Relaxed point defects in Sc2O3 (R-3c)

Each is one defect in a periodic cell, named by the atoms that it adds and removes. Nearby atoms may have rearranged, and its site needn't be the most stable one. Unless it was free, the lattice is the bulk crystal's, which may come from another functional.

V in place of one Sc atom (O48Sc31V, charge +2), loosely relaxed in HSE06:
80
Lattice="-5.3327 -9.2364 0 -10.6653 0 0 -5.3327 -3.0788 -9.4811" pbc="T T T"
Sc -10.702 -9.221 -9.184
Sc -7.991 -4.66 -9.182
Sc -13.297 -4.595 -9.183
Sc -15.996 -9.239 -9.142
O -14.86 -10.807 -8.312
O -17.921 -9.436 -8.312
O -12.546 -9.416 -8.302
O -9.885 -7.557 -8.293
O -15.206 -7.471 -8.312
O -6.901 -6.162 -8.303
O -12.262 -6.135 -8.293
O -9.841 -4.786 -8.293
O -12.542 -2.9 -8.302
O -9.788 -11.001 -8.185
O -15.294 -4.493 -8.185
O -6.906 -2.98 -8.185
Sc -13.329 -7.678 -7.434
Sc -8.014 -7.707 -7.434
Sc -10.645 -3.091 -7.434
V -5.328 -3.078 -7.401
Sc -18.64 -10.807 -6.771
Sc -13.314 -10.745 -6.771
Sc -16.032 -6.161 -6.771
Sc -10.664 -6.159 -6.78
O -11.394 -10.982 -5.99
O -8.791 -9.097 -5.951
O -14.143 -6.312 -5.951
O -6.122 -4.382 -5.988
O -14.474 -3.114 -5.991
O -9.055 -3.069 -5.951
O -16.795 -10.937 -5.935
O -14.125 -9.081 -5.936
O -17.067 -7.696 -5.935
O -11.74 -7.707 -5.933
O -8.784 -6.318 -5.932
O -11.464 -4.452 -5.933
Sc -10.643 -9.231 -5.065
Sc -13.332 -4.64 -5.065
Sc -8.012 -4.607 -5.065
Sc -15.995 -9.237 -5.044
Sc -13.327 -7.71 -4.428
Sc -7.989 -7.691 -4.428
Sc -10.674 -3.077 -4.427
Sc -5.331 -3.082 -4.416
O -12.245 -9.253 -3.571
O -6.92 -9.231 -3.553
O -15.195 -7.865 -3.553
O -9.858 -7.865 -3.561
O -12.543 -6.004 -3.561
O -7.194 -5.982 -3.571
O -9.589 -4.609 -3.56
O -4.267 -4.628 -3.557
O -12.551 -3.243 -3.572
O -7.201 -3.227 -3.555
O -9.875 -1.382 -3.552
O -4.522 -1.387 -3.557
Sc -10.663 -6.159 -2.713
Sc -5.337 -6.175 -2.699
Sc -8.007 -1.527 -2.699
Sc -2.646 -1.539 -2.699
Sc -10.635 -9.255 -2.059
Sc -13.358 -4.635 -2.06
Sc -7.996 -4.587 -2.06
Sc -15.996 -9.238 -2.037
O -14.12 -9.392 -1.175
O -8.763 -9.392 -1.154
O -11.43 -7.542 -1.183
O -6.134 -7.537 -1.175
O -14.412 -6.188 -1.153
O -9.082 -6.132 -1.183
O -11.477 -4.804 -1.183
O -6.134 -4.791 -1.164
O -8.814 -2.898 -1.152
O -3.446 -2.921 -1.164
O -11.734 -1.548 -1.175
O -6.411 -1.528 -1.163
Sc -13.262 -7.708 -0.372
Sc -8.021 -7.635 -0.373
Sc -10.705 -3.134 -0.373
Sc -5.33 -3.079 -0.307

V in place of one Sc atom (O48Sc31V, charge +1, atomic moments summing to 1 μB), loosely relaxed in HSE06:
80
Lattice="-5.3327 -9.2364 0 -10.6653 0 0 -5.3327 -3.0788 -9.4811" pbc="T T T"
Sc -16.003 -9.239 -9.157
Sc -7.99 -4.653 -9.181
Sc -13.344 -4.595 -9.155
Sc -10.664 -9.271 -9.146
O -9.668 -10.913 -8.254
O -14.865 -10.804 -8.312
O -17.897 -9.419 -8.306
O -12.541 -9.412 -8.298
O -9.88 -7.56 -8.287
O -15.199 -7.508 -8.309
O -6.918 -6.165 -8.301
O -12.266 -6.14 -8.291
O -9.841 -4.782 -8.291
O -12.522 -2.913 -8.306
O -15.253 -4.639 -8.245
O -6.941 -2.968 -8.211
Sc -13.327 -7.686 -7.433
Sc -8.003 -7.704 -7.426
Sc -10.653 -3.082 -7.432
V -5.367 -3.093 -7.371
Sc -18.684 -10.8 -6.809
Sc -13.31 -10.748 -6.774
Sc -10.664 -6.158 -6.789
Sc -16.005 -6.145 -6.797
O -11.399 -10.952 -5.977
O -6.127 -4.403 -5.978
O -14.495 -3.129 -6.011
O -16.805 -10.937 -5.939
O -14.123 -9.084 -5.929
O -8.786 -9.09 -5.933
O -17.066 -7.688 -5.932
O -11.739 -7.702 -5.929
O -14.134 -6.318 -5.938
O -8.792 -6.318 -5.927
O -11.466 -4.455 -5.93
O -9.054 -3.069 -5.945
Sc -16.005 -9.236 -5.055
Sc -10.646 -9.223 -5.057
Sc -13.334 -4.635 -5.062
Sc -8.013 -4.613 -5.062
Sc -13.332 -7.708 -4.422
Sc -7.988 -7.689 -4.424
Sc -10.676 -3.073 -4.428
Sc -5.338 -3.075 -4.408
O -12.246 -9.248 -3.566
O -6.924 -9.231 -3.555
O -15.198 -7.857 -3.554
O -9.858 -7.858 -3.553
O -12.541 -5.998 -3.56
O -7.194 -5.982 -3.568
O -9.593 -4.611 -3.564
O -4.266 -4.618 -3.559
O -12.555 -3.236 -3.576
O -7.203 -3.23 -3.562
O -9.872 -1.383 -3.558
O -4.525 -1.385 -3.559
Sc -10.666 -6.156 -2.7
Sc -5.335 -6.164 -2.682
Sc -8.003 -1.529 -2.685
Sc -2.653 -1.535 -2.695
Sc -13.342 -4.623 -2.051
Sc -7.994 -4.597 -2.057
Sc -15.996 -9.238 -2.046
Sc -10.653 -9.247 -2.045
O -14.118 -9.397 -1.196
O -8.771 -9.388 -1.157
O -11.45 -7.539 -1.181
O -6.132 -7.538 -1.184
O -14.405 -6.169 -1.165
O -9.073 -6.145 -1.188
O -11.464 -4.782 -1.182
O -6.137 -4.789 -1.172
O -8.803 -2.91 -1.166
O -3.456 -2.918 -1.167
O -11.74 -1.548 -1.191
O -6.405 -1.538 -1.176
Sc -8.007 -7.644 -0.357
Sc -13.313 -7.715 -0.338
Sc -10.678 -3.088 -0.335
Sc -5.345 -3.09 -0.307

V in place of one Sc atom (O48Sc31V, atomic moments summing to 1.9 μB), loosely relaxed in HSE06:
80
Lattice="-5.3327 -9.2364 0 -10.6653 0 0 -5.3327 -3.0788 -9.4811" pbc="T T T"
Sc -15.997 -9.237 -9.163
Sc -7.977 -4.615 -9.154
Sc -10.661 -9.261 -9.148
Sc -13.354 -4.609 -9.149
O -14.907 -10.787 -8.303
O -9.642 -10.849 -8.268
O -17.884 -9.41 -8.303
O -12.535 -9.396 -8.299
O -9.87 -7.552 -8.287
O -15.199 -7.535 -8.299
O -12.262 -6.151 -8.29
O -6.928 -6.168 -8.305
O -15.224 -4.753 -8.305
O -9.853 -4.777 -8.292
O -12.527 -2.918 -8.303
O -7.114 -2.933 -8.275
Sc -13.332 -7.698 -7.426
Sc -7.991 -7.701 -7.425
Sc -10.66 -3.076 -7.428
V -5.349 -3.073 -7.356
Sc -18.694 -10.801 -6.807
Sc -13.294 -10.787 -6.799
Sc -10.663 -6.158 -6.796
Sc -15.997 -6.114 -6.819
O -6.145 -4.4 -5.972
O -14.437 -3.128 -5.971
O -16.809 -10.937 -5.931
O -11.426 -10.921 -5.941
O -14.119 -9.089 -5.928
O -8.786 -9.085 -5.927
O -17.06 -7.684 -5.932
O -11.734 -7.695 -5.924
O -14.137 -6.32 -5.931
O -8.793 -6.315 -5.926
O -11.464 -4.46 -5.926
O -9.067 -3.072 -5.931
Sc -15.998 -9.235 -5.068
Sc -10.651 -9.224 -5.055
Sc -13.332 -4.635 -5.057
Sc -8.009 -4.612 -5.058
Sc -13.331 -7.706 -4.426
Sc -7.987 -7.692 -4.427
Sc -10.671 -3.072 -4.428
Sc -5.33 -3.071 -4.429
O -12.251 -9.24 -3.557
O -6.924 -9.234 -3.558
O -15.197 -7.857 -3.557
O -9.857 -7.853 -3.554
O -12.537 -6.005 -3.554
O -7.19 -5.988 -3.567
O -9.595 -4.614 -3.559
O -4.265 -4.619 -3.559
O -12.544 -3.238 -3.566
O -7.196 -3.234 -3.561
O -9.866 -1.382 -3.558
O -4.525 -1.384 -3.558
Sc -10.663 -6.157 -2.689
Sc -5.33 -6.16 -2.681
Sc -7.995 -1.538 -2.681
Sc -2.658 -1.539 -2.682
Sc -15.996 -9.237 -2.055
Sc -7.993 -4.615 -2.054
Sc -10.657 -9.243 -2.05
Sc -13.334 -4.621 -2.049
O -14.124 -9.397 -1.193
O -8.785 -9.395 -1.174
O -11.46 -7.543 -1.183
O -6.13 -7.536 -1.19
O -14.402 -6.167 -1.173
O -9.066 -6.16 -1.187
O -11.462 -4.784 -1.186
O -6.13 -4.78 -1.182
O -8.794 -2.921 -1.183
O -3.461 -2.923 -1.181
O -11.737 -1.546 -1.198
O -6.397 -1.541 -1.187
Sc -13.324 -7.712 -0.322
Sc -7.993 -7.691 -0.319
Sc -10.664 -3.075 -0.321
Sc -5.334 -3.081 -0.311

V in place of one Sc atom (O48Sc31V, charge -1, atomic moments summing to 2.7 μB), relaxed in HSE06:
80
Lattice="-5.3327 -9.2364 0 -10.6653 0 0 -5.3327 -3.0788 -9.4811" pbc="T T T"
Sc -15.996 -9.238 -9.166
Sc -10.657 -9.266 -9.147
Sc -13.355 -4.61 -9.146
Sc -7.977 -4.602 -9.146
O -14.933 -10.77 -8.302
O -9.556 -10.745 -8.318
O -17.855 -9.391 -8.302
O -12.538 -9.39 -8.302
O -15.201 -7.55 -8.303
O -9.865 -7.542 -8.296
O -12.259 -6.16 -8.295
O -6.926 -6.168 -8.302
O -15.188 -4.826 -8.318
O -9.866 -4.775 -8.296
O -12.523 -2.919 -8.303
O -7.246 -2.908 -8.318
Sc -13.344 -7.703 -7.428
Sc -7.987 -7.708 -7.427
Sc -10.659 -3.066 -7.427
V -5.331 -3.081 -7.343
Sc -18.718 -10.81 -6.815
Sc -13.274 -10.81 -6.815
Sc -10.662 -6.159 -6.803
Sc -15.995 -6.095 -6.814
O -16.804 -10.938 -5.929
O -11.443 -10.898 -5.906
O -14.118 -9.088 -5.93
O -8.786 -9.081 -5.923
O -17.065 -7.687 -5.93
O -11.738 -7.689 -5.922
O -14.13 -6.322 -5.922
O -8.8 -6.324 -5.921
O -11.451 -4.464 -5.922
O -6.169 -4.466 -5.905
O -14.377 -3.114 -5.906
O -9.07 -3.073 -5.922
Sc -15.995 -9.237 -5.082
Sc -10.655 -9.226 -5.054
Sc -13.323 -4.631 -5.053
Sc -8.011 -4.619 -5.053
Sc -5.33 -3.081 -4.469
Sc -13.337 -7.708 -4.426
Sc -7.987 -7.7 -4.425
Sc -10.667 -3.07 -4.426
O -6.921 -9.241 -3.558
O -15.203 -7.858 -3.558
O -9.857 -7.853 -3.551
O -12.534 -6.01 -3.551
O -9.599 -4.614 -3.551
O -4.257 -4.622 -3.555
O -7.201 -3.239 -3.556
O -9.866 -1.378 -3.558
O -4.533 -1.38 -3.556
O -12.253 -9.231 -3.55
O -7.207 -6.001 -3.55
O -12.527 -3.245 -3.55
Sc -10.663 -6.159 -2.684
Sc -5.332 -6.153 -2.688
Sc -7.991 -1.543 -2.689
Sc -2.669 -1.545 -2.689
Sc -13.332 -4.616 -2.05
Sc -15.995 -9.238 -2.048
Sc -10.663 -9.242 -2.049
Sc -7.993 -4.619 -2.049
O -14.12 -9.397 -1.196
O -8.794 -9.4 -1.195
O -11.456 -7.541 -1.19
O -6.13 -7.535 -1.196
O -14.404 -6.156 -1.195
O -9.07 -6.155 -1.189
O -11.463 -4.781 -1.19
O -6.127 -4.775 -1.189
O -8.789 -2.92 -1.195
O -3.464 -2.923 -1.189
O -11.739 -1.545 -1.196
O -6.401 -1.543 -1.19
Sc -13.337 -7.695 -0.316
Sc -7.995 -7.707 -0.315
Sc -10.656 -3.075 -0.317
Sc -5.329 -3.08 -0.319

V in place of one Sc atom (O48Sc31V, charge -2, atomic moments summing to 3.5 μB), loosely relaxed in HSE06:
80
Lattice="-5.3327 -9.2364 0 -10.6653 0 0 -5.3327 -3.0788 -9.4811" pbc="T T T"
Sc -10.659 -9.261 -9.153
Sc -16 -9.24 -9.169
Sc -13.357 -4.614 -9.153
Sc -7.985 -4.603 -9.154
O -14.939 -10.772 -8.302
O -9.559 -10.744 -8.319
O -17.857 -9.39 -8.301
O -12.536 -9.39 -8.301
O -15.199 -7.555 -8.303
O -9.862 -7.544 -8.296
O -12.265 -6.162 -8.296
O -6.932 -6.165 -8.303
O -15.189 -4.825 -8.318
O -9.868 -4.774 -8.292
O -12.527 -2.925 -8.307
O -7.249 -2.91 -8.317
Sc -13.345 -7.705 -7.423
Sc -7.986 -7.709 -7.423
Sc -10.665 -3.065 -7.422
V -5.332 -3.081 -7.349
Sc -18.713 -10.81 -6.819
Sc -13.277 -10.807 -6.818
Sc -10.663 -6.158 -6.805
Sc -15.996 -6.1 -6.818
O -16.808 -10.938 -5.935
O -11.444 -10.899 -5.914
O -14.116 -9.094 -5.93
O -8.788 -9.086 -5.93
O -17.063 -7.684 -5.93
O -11.734 -7.69 -5.927
O -14.135 -6.322 -5.932
O -8.804 -6.325 -5.928
O -11.45 -4.466 -5.928
O -6.17 -4.468 -5.911
O -14.377 -3.117 -5.915
O -9.068 -3.07 -5.926
Sc -15.992 -9.239 -5.068
Sc -10.652 -9.226 -5.041
Sc -13.317 -4.634 -5.036
Sc -8.012 -4.621 -5.041
Sc -5.328 -3.078 -4.467
Sc -13.334 -7.7 -4.428
Sc -7.985 -7.694 -4.429
Sc -10.666 -3.064 -4.429
O -6.92 -9.233 -3.556
O -15.196 -7.858 -3.562
O -9.851 -7.857 -3.555
O -4.258 -4.618 -3.555
O -12.523 -3.246 -3.556
O -7.196 -3.239 -3.561
O -9.86 -1.376 -3.551
O -4.527 -1.382 -3.557
O -12.252 -9.23 -3.548
O -12.526 -6.011 -3.545
O -7.202 -5.999 -3.543
O -9.597 -4.61 -3.548
Sc -10.659 -6.163 -2.682
Sc -5.327 -6.159 -2.683
Sc -7.989 -1.546 -2.684
Sc -2.663 -1.549 -2.685
Sc -15.997 -9.232 -2.061
Sc -10.665 -9.241 -2.06
Sc -13.335 -4.613 -2.064
Sc -7.993 -4.615 -2.057
O -14.123 -9.393 -1.191
O -8.797 -9.395 -1.191
O -11.458 -7.538 -1.181
O -6.135 -7.532 -1.183
O -14.404 -6.162 -1.191
O -9.071 -6.159 -1.187
O -11.464 -4.779 -1.185
O -6.129 -4.771 -1.187
O -8.796 -2.918 -1.187
O -3.468 -2.917 -1.181
O -11.737 -1.55 -1.191
O -6.401 -1.547 -1.187
Sc -13.334 -7.693 -0.315
Sc -7.997 -7.707 -0.313
Sc -10.656 -3.081 -0.314
Sc -5.329 -3.08 -0.317

V in place of one Sc atom (O48Sc31V, charge -4, atomic moments summing to 1.9 μB), relaxed in HSE06:
80
Lattice="-5.3327 -9.2364 0 -10.6653 0 0 -5.3327 -3.0788 -9.4811" pbc="T T T"
Sc -10.66 -9.256 -9.163
Sc -16.001 -9.236 -9.18
Sc -13.357 -4.609 -9.165
Sc -7.987 -4.599 -9.167
O -14.936 -10.769 -8.298
O -9.568 -10.75 -8.318
O -17.854 -9.388 -8.302
O -12.533 -9.39 -8.307
O -15.199 -7.551 -8.291
O -9.86 -7.548 -8.291
O -12.264 -6.162 -8.297
O -6.935 -6.163 -8.302
O -15.19 -4.812 -8.317
O -9.861 -4.778 -8.303
O -12.525 -2.927 -8.295
O -7.239 -2.916 -8.307
Sc -13.342 -7.709 -7.412
Sc -7.991 -7.71 -7.414
Sc -10.665 -3.075 -7.411
V -5.332 -3.083 -7.341
Sc -18.709 -10.805 -6.825
Sc -13.281 -10.802 -6.821
Sc -10.664 -6.152 -6.811
Sc -15.995 -6.096 -6.824
O -16.813 -10.932 -5.944
O -11.448 -10.901 -5.922
O -14.121 -9.099 -5.923
O -8.791 -9.087 -5.927
O -17.059 -7.681 -5.93
O -11.733 -7.699 -5.927
O -14.141 -6.322 -5.94
O -8.802 -6.318 -5.937
O -11.457 -4.467 -5.917
O -6.169 -4.47 -5.91
O -14.374 -3.115 -5.916
O -9.067 -3.073 -5.926
Sc -15.992 -9.247 -5.058
Sc -10.648 -9.232 -5.031
Sc -13.317 -4.641 -5.032
Sc -8.01 -4.622 -5.032
Sc -5.327 -3.074 -4.476
Sc -13.334 -7.696 -4.44
Sc -7.987 -7.688 -4.442
Sc -10.667 -3.06 -4.445
O -12.252 -9.228 -3.55
O -6.922 -9.233 -3.558
O -15.193 -7.855 -3.569
O -9.848 -7.857 -3.564
O -4.259 -4.619 -3.558
O -12.523 -3.243 -3.564
O -7.188 -3.236 -3.57
O -4.521 -1.389 -3.553
O -12.524 -6.014 -3.537
O -7.197 -6.002 -3.54
O -9.595 -4.607 -3.549
O -9.859 -1.379 -3.542
Sc -10.657 -6.168 -2.67
Sc -5.329 -6.163 -2.675
Sc -7.99 -1.551 -2.673
Sc -2.662 -1.552 -2.677
Sc -15.994 -9.228 -2.069
Sc -10.667 -9.235 -2.07
Sc -13.334 -4.61 -2.072
Sc -7.993 -4.607 -2.067
O -14.128 -9.39 -1.199
O -8.798 -9.392 -1.198
O -11.463 -7.538 -1.171
O -6.14 -7.533 -1.181
O -14.403 -6.16 -1.191
O -9.068 -6.161 -1.185
O -11.469 -4.773 -1.189
O -6.132 -4.773 -1.194
O -8.801 -2.92 -1.176
O -3.47 -2.918 -1.178
O -11.735 -1.548 -1.191
O -6.401 -1.549 -1.186
Sc -13.336 -7.701 -0.303
Sc -7.995 -7.712 -0.304
Sc -10.655 -3.083 -0.307
Sc -5.328 -3.086 -0.309
